Relaxed crystal structures

Mn3Al2Ge3O12 (Ia-3d), relaxed in r2SCAN+U:
{"group": "Ia-3d", "cell": {"a": 11.899}, "sites": [["Mn", "24c", 0.125, 0, 0.25], ["Al", "16a", 0, 0, 0], ["Ge", "24d", 0.375, 0, 0.25], ["O", "96h", 0.0296, 0.0497, 0.649]]}

NaCaMnO4 (Cmcm), relaxed in r2SCAN+U:
{"group": "Cmcm", "cell": {"a": 5.791, "b": 9.189, "c": 7.15}, "sites": [["Na", "4c", 0, 0.3206, 0.25], ["Ca", "4a", 0, 0, 0], ["Mn", "4c", 0, 0.6478, 0.25], ["O", "8f", 0, 0.2477, 0.5599], ["O", "8g", 0.2393, 0.5374, 0.25]]}

Li4Mn2Si3O10 (C2/c), relaxed in r2SCAN+U:
{"group": "C2/c", "cell": {"a": 9.203, "b": 5.423, "c": 17.052, "beta": 99.72}, "sites": [["Li", "8f", 0.1903, 0.1166, 0.2259], ["Li", "8f", 0.2448, 0.4246, 0.4476], ["Mn", "8f", 0.1063, 0.4106, 0.0835], ["Si", "4e", 0, 0.6181, 0.25], ["Si", "8f", 0.0611, 0.0963, 0.9009], ["O", "8f", 0.0706, 0.3497, 0.9528], ["O", "8f", 0.0965, 0.1866, 0.8127], ["O", "8f", 0.1009, 0.031, 0.1113], ["O", "8f", 0.1202, 0.4636, 0.2124], ["O", "8f", 0.1951, 0.0861, 0.4353]]}

Mn5Fe4O12 (P-1), relaxed in r2SCAN+U:
{"group": "P-1", "cell": {"a": 5.953, "b": 6.068, "c": 14.787, "alpha": 91.75, "beta": 90.39, "gamma": 118.72}, "sites": [["Mn", "1a", 0, 0, 0], ["Mn", "1e", 0.5, 0.5, 0], ["Mn", "2i", 0.1622, 0.3368, 0.5415], ["Mn", "2i", 0.1677, 0.8356, 0.6668], ["Mn", "2i", 0.1728, 0.3344, 0.7907], ["Mn", "2i", 0.4957, 0.0054, 0.8754], ["Fe", "1c", 0, 0.5, 0], ["Fe", "1f", 0.5, 0, 0.5], ["Fe", "2i", 0.1664, 0.3303, 0.1665], ["Fe", "2i", 0.3319, 0.1641, 0.3334], ["Fe", "2i", 0.3323, 0.664, 0.3332], ["O", "2i", 0.0076, 0.0336, 0.2542], ["O", "2i", 0.0276, 0.4986, 0.2495], ["O", "2i", 0.1356, 0.8203, 0.9251], ["O", "2i", 0.1564, 0.332, 0.4034], ["O", "2i", 0.1857, 0.3574, 0.9277], ["O", "2i", 0.1944, 0.8549, 0.4108], ["O", "2i", 0.2966, 0.1562, 0.082], ["O", "2i", 0.3238, 0.6275, 0.0807], ["O", "2i", 0.3426, 0.7046, 0.5877], ["O", "2i", 0.3633, 0.1716, 0.5827], ["O", "2i", 0.4699, 0.4724, 0.2559], ["O", "2i", 0.4918, 0.0031, 0.7371]]}
